Relaxed surfaces of Hf3SiO8 (I-42m)

Miller indices refer to the conventional cell with roughly a = 4.9 Å, c = 10.3 Å. A slab's termination, or an adsorbate's site, needn't be the most stable one. Unless it was free, the lattice is the bulk crystal's, which may come from another functional.

A (211) slab (15 Hf, 40 O and 5 Si atoms), relaxed in r2SCAN+rVV10 with the first 24 atoms held:
60
Lattice="6.2467 0 0 0.4231 9.3459 0 0 0 26.5798" pbc="T T F"
O 1.936 7.413 11.233
Si 0.423 8.048 11.488
O 5.692 2.743 11.683
O 4.08 8.847 11.809
Hf 5.488 4.717 12.027
O 3.751 5.736 11.987
O 6.185 0.242 12.106
O 1.639 4.142 12.151
Hf 4.305 1.385 12.565
O 2.18 1.542 12.628
O 5.944 7.07 12.617
Hf 3.546 7.4 13.104
O 3.877 3.433 13.387
Si 2.364 4.068 13.643
O 1.81 8.109 13.837
O 6.022 4.866 13.963
O 5.692 1.756 14.142
Hf 1.182 0.737 14.181
O 3.58 0.162 14.305
O 2.303 5.608 14.261
Hf 0.423 6.751 14.72
O 1.639 3.09 14.771
O 4.545 6.908 14.783
Hf 5.488 3.419 15.258
O 6.243 6.967 7.787
O 4.691 3.662 8.068
O 4.425 9.168 8.198
Hf 6.31 8.877 8.425
Hf 5.213 5.522 8.742
O 3.52 6.524 9.233
O 5.779 1.681 9.299
Si 4.486 2.702 9.434
O 1.383 0.12 9.487
O 1.68 3.54 9.605
Hf 3.539 8.559 9.876
O 5.757 8.083 10.134
O 3.451 1.665 10.279
O 4.198 4.129 10.311
O 6.425 5.512 10.333
Hf 2.317 5.213 10.509
Hf 1.192 1.976 10.688
O 6.126 8.788 15.793
Si 4.115 0.039 15.91
O 3.831 4.131 16.111
O 1.711 0.858 16.19
O 1.797 7.179 16.151
Hf 3.497 6.192 16.346
O 4.261 1.617 16.436
O 5.84 5.708 16.529
O 0.265 2.939 16.876
Hf 2.366 2.853 16.875
O 3.854 8.313 16.969
Hf 1.228 8.743 17.423
O 1.978 4.942 17.484
Si 0.486 5.533 17.948
Hf 5.248 2.515 18.38
O 0.699 7.067 18.487
O 6.205 0.797 18.581
O 3.287 2.581 18.596
O 5.923 4.424 18.856

A (101) slab (9 Hf, 24 O and 3 Si atoms), relaxed in r2SCAN+rVV10 with the first 12 atoms held:
36
Lattice="4.9246 0 0 -2.4623 5.7409 0 0 0 27.5282" pbc="T T F"
O 1.526 5.539 11.949
Hf 2.462 3.629 12.078
O 1.526 1.718 12.208
O 3.926 2.211 13.026
Hf 2.462 0.23 13.191
O -1.526 4.736 13.641
O 0.998 3.79 13.776
Si 0 2.573 14.303
O 0.998 1.355 14.83
O 3.399 0.409 14.965
Hf 2.462 4.915 15.415
O -0.998 2.934 15.58
O 3.51 1.407 7.231
O 1.612 3.867 7.463
Hf 2.201 5.683 7.889
Hf 2.532 2.5 8.551
O -1.088 4.301 8.645
O 0.934 1.217 9.025
O 3.5 0.014 9.481
Si -0.077 4.59 9.905
O 0.928 3.403 10.428
O 3.372 2.494 10.461
Hf 0.023 1.312 10.932
O -1.043 5.074 11.14
Hf 2.478 1.562 16.521
O 1.479 3.468 16.504
O -0.979 5.43 16.678
O 3.894 0.191 17.65
Hf 0.086 4.13 17.831
O 3.515 2.757 17.938
O 1.288 1.514 18.495
Si -0.011 0.535 18.967
O -1.699 4.87 19.396
Hf 2.61 2.851 19.623
O 0.851 3.79 19.608
O 3.969 1.295 20.068

A (105) slab (18 Hf, 48 O and 6 Si atoms), relaxed in r2SCAN+rVV10 with the first 27 atoms held:
72
Lattice="4.9246 0 0 -2.4623 13.3592 0 0 0 26.6687" pbc="T T F"
O 1.526 5.794 11.323
O 0.998 3.273 11.522
Hf 2.462 7.558 11.582
O 1.464 11.415 11.822
O 3.399 4.068 12.051
O 0.937 8.78 12.068
Hf 0 13.103 12.06
O 3.926 1.433 12.297
Hf 0 5.289 12.538
O -1.464 9.575 12.597
O -0.937 7.053 12.796
Si 2.462 10.834 13.015
O 1.526 1.256 13.235
O -1.464 12.093 13.433
Hf 2.462 3.02 13.493
O 1.464 6.876 13.734
O 0.937 4.241 13.98
Hf 0 8.565 13.971
O 0.937 12.888 13.962
O 1.464 10.253 14.209
Hf 0 0.751 14.449
O 3.461 5.036 14.509
O 3.988 2.515 14.707
Si 2.462 6.296 14.927
O -0.937 10.076 15.147
O 3.461 7.555 15.345
Hf 0 11.841 15.405
O 3.727 1.794 7.352
O -0.913 7.371 8.007
Hf -0.234 3.336 8.103
O -1.349 13.2 8.098
O 3.288 4.586 8.295
Hf 2.773 8.882 8.533
O -1.021 10.442 8.58
Hf 2.504 1.062 8.728
O 0.821 5.236 8.789
O 1.507 2.777 8.947
Si -0.026 6.594 9.149
O 1.507 10.452 9.211
O 1.141 7.773 9.544
Hf -2.198 12.106 9.483
O 3.957 2.58 9.917
O 1.047 13.224 9.983
Hf 2.399 4.392 10.079
O -1.401 8.665 10.298
O -1.042 6.095 10.381
Hf 0.149 9.973 10.596
O 1.064 0.766 10.685
O -0.916 11.628 10.924
Si 0.043 2 11.137
O 1.401 2.178 15.638
O -1.595 12.936 15.832
O 0.961 8.273 15.886
Hf -0.064 3.967 15.98
O 1.513 5.706 16.165
Hf 2.566 9.314 16.434
O 3.478 0.511 16.571
O 1.496 11.206 16.721
Si 2.364 1.765 16.927
O 3.306 3.067 17.243
O -0.9 5.598 17.16
Hf 0.139 7.363 17.509
O 0.876 3.687 17.708
O -0.856 11.36 17.711
Hf -2.301 12.938 17.738
O -1.501 8.363 17.862
Hf 2.278 4.966 17.959
O 1.433 1.041 18.08
Si 0.643 10.885 18.195
O 0.969 9.333 18.285
O 1.296 6.404 18.812
O 1.404 12.01 19.075

A (215) slab (21 Hf, 56 O and 7 Si atoms), relaxed in r2SCAN+rVV10 with the first 31 atoms held:
84
Lattice="9.3555 0 0 -2.8748 8.9028 0 0 0 25.1927" pbc="T T F"
O 7.773 1.446 10.707
Hf 0.789 0.787 10.898
O 0.616 2.794 10.874
O 3.738 2.919 11.102
O 2.532 5.811 11.088
O 6.033 4.332 11.23
Si 0 6.81 11.275
O -0.041 5.183 11.605
O -1.536 7.376 11.557
Hf 2.085 3.93 11.653
Hf 4.171 1.05 12.03
O 5.344 6.814 12.037
O 1.01 7.732 12.218
O 6.083 0.176 12.384
Hf 3.382 7.073 12.408
O 9.205 0.302 12.612
O 7.999 3.193 12.598
O 2.145 1.715 12.741
Si 5.467 4.193 12.785
O 5.426 2.566 13.115
O 3.932 4.758 13.067
Hf 7.553 1.312 13.163
O 1.456 4.196 13.547
Hf 6.763 7.335 13.54
O 6.477 5.114 13.728
Hf -0.507 4.455 13.918
O -0.68 6.461 13.894
O 4.111 0.576 14.108
O 2.442 6.587 14.122
Si 1.579 1.575 14.295
O 4.737 8 14.251
O 6.68 6.806 7.362
O 1.128 5.776 7.507
O -0.676 8.262 7.658
Hf -2.793 8.698 7.749
O 3.869 2.108 7.949
Hf -0.717 6.208 8.057
O 2.33 8.066 8.088
O 7.599 0.502 8.212
Hf 3.711 0.29 8.629
O 0.975 1.577 8.624
O -0.346 3.927 8.692
Hf 2.465 6.281 8.92
O 6.52 3.148 9.029
O 4.434 5.377 9.003
Si 0.949 3.106 9.071
Hf 4.626 3.309 9.285
O 2.245 4 9.297
O 7.52 5.618 9.621
O 6.56 8.257 9.646
Si 6.839 0.482 9.668
O 0.494 6.954 9.702
O 5.277 1.015 10.026
Hf 5.78 6.425 10.137
O 3.947 7.773 10.133
Hf 7.817 3.671 10.447
O 2.744 0.584 10.469
O 0.058 2.191 14.67
Hf 0.827 7.611 14.744
O -1.472 8.881 14.706
O 6.959 1.648 15.05
Hf 2.881 4.802 15.146
O 2.517 2.419 15.344
O 4.716 3.713 15.364
O 6.697 6.759 15.568
Hf 4.995 1.641 15.72
O -1.32 4.231 15.741
O 0.824 5.488 15.817
Si 4.209 7.847 15.806
O 2.713 8.461 16.005
Hf 6.075 4.851 16.124
O 4.295 6.201 16.096
O 0.099 8.04 16.537
Hf 8.265 2.006 16.583
O 5.248 8.753 16.733
Hf -1.777 8.036 16.789
Si -0.287 4.964 16.9
O 6.534 2.938 17.146
O 2.751 4.355 17.109
O 0.813 1.084 17.397
O 4.007 1.683 17.442
Hf 2.287 2.529 17.386
O 0.152 3.549 17.587
O -1.333 5.979 17.614
